Relaxed structures from a DFT study of gaseous GaMe2(Me-amd); name: (N,N'-dimethylacetamidinato)dimethylgallium

They can include metastable forms and fragments. An ion may have rearranged or come apart. Learned potentials proposed many of the starting structures.

The neutral form of GaMe2(Me-amd) (6 C, 1 Ga, 15 H and 2 N atoms, singlet), relaxed in ωB97X-D3(BJ):
24
pbc="F F F"
Ga -0.1 -0.118 1.372
C 0.77 -1.673 2.219
H 1.527 -1.355 2.954
H 0.036 -2.296 2.757
H 1.268 -2.305 1.468
C -1.1 1.279 2.34
H -0.461 1.786 3.081
H -1.487 2.04 1.645
H -1.956 0.85 2.887
C 2.115 1.38 -0.573
N 0.951 0.611 -0.203
C 0.085 0.096 -1.063
C 0.174 0.206 -2.56
N -0.894 -0.548 -0.441
C -1.971 -1.213 -1.134
H 2.65 1.677 0.341
H 2.826 0.806 -1.194
H 1.858 2.308 -1.116
H -0.724 0.71 -2.951
H 0.205 -0.799 -3.008
H 1.061 0.765 -2.882
H -2.559 -0.523 -1.767
H -1.616 -2.039 -1.777
H -2.66 -1.646 -0.395

The cation of GaMe2(Me-amd) (6 C, 1 Ga, 15 H and 2 N atoms, charge +1, doublet), relaxed in ωB97X-D3(BJ):
24
pbc="F F F"
Ga 1.412 0.639 -0.184
C 2.689 -0.154 1.046
H 3.124 0.617 1.701
H 2.225 -0.924 1.68
H 3.521 -0.617 0.492
C 1.372 1.989 -1.58
H 2.077 1.731 -2.385
H 1.679 2.967 -1.179
H 0.369 2.095 -2.019
C -0.195 -2.012 -1.566
N -0.026 -0.872 -0.699
C -0.974 -0.449 0.141
C -2.325 -1.066 0.317
N -0.51 0.63 0.773
C -1.279 1.372 1.742
H -1.179 -2.003 -2.062
H -0.119 -2.939 -0.969
H 0.603 -2.018 -2.319
H -2.277 -2.156 0.198
H -2.742 -0.838 1.306
H -3.016 -0.67 -0.447
H -1.379 0.778 2.668
H -0.76 2.308 1.98
H -2.291 1.593 1.366
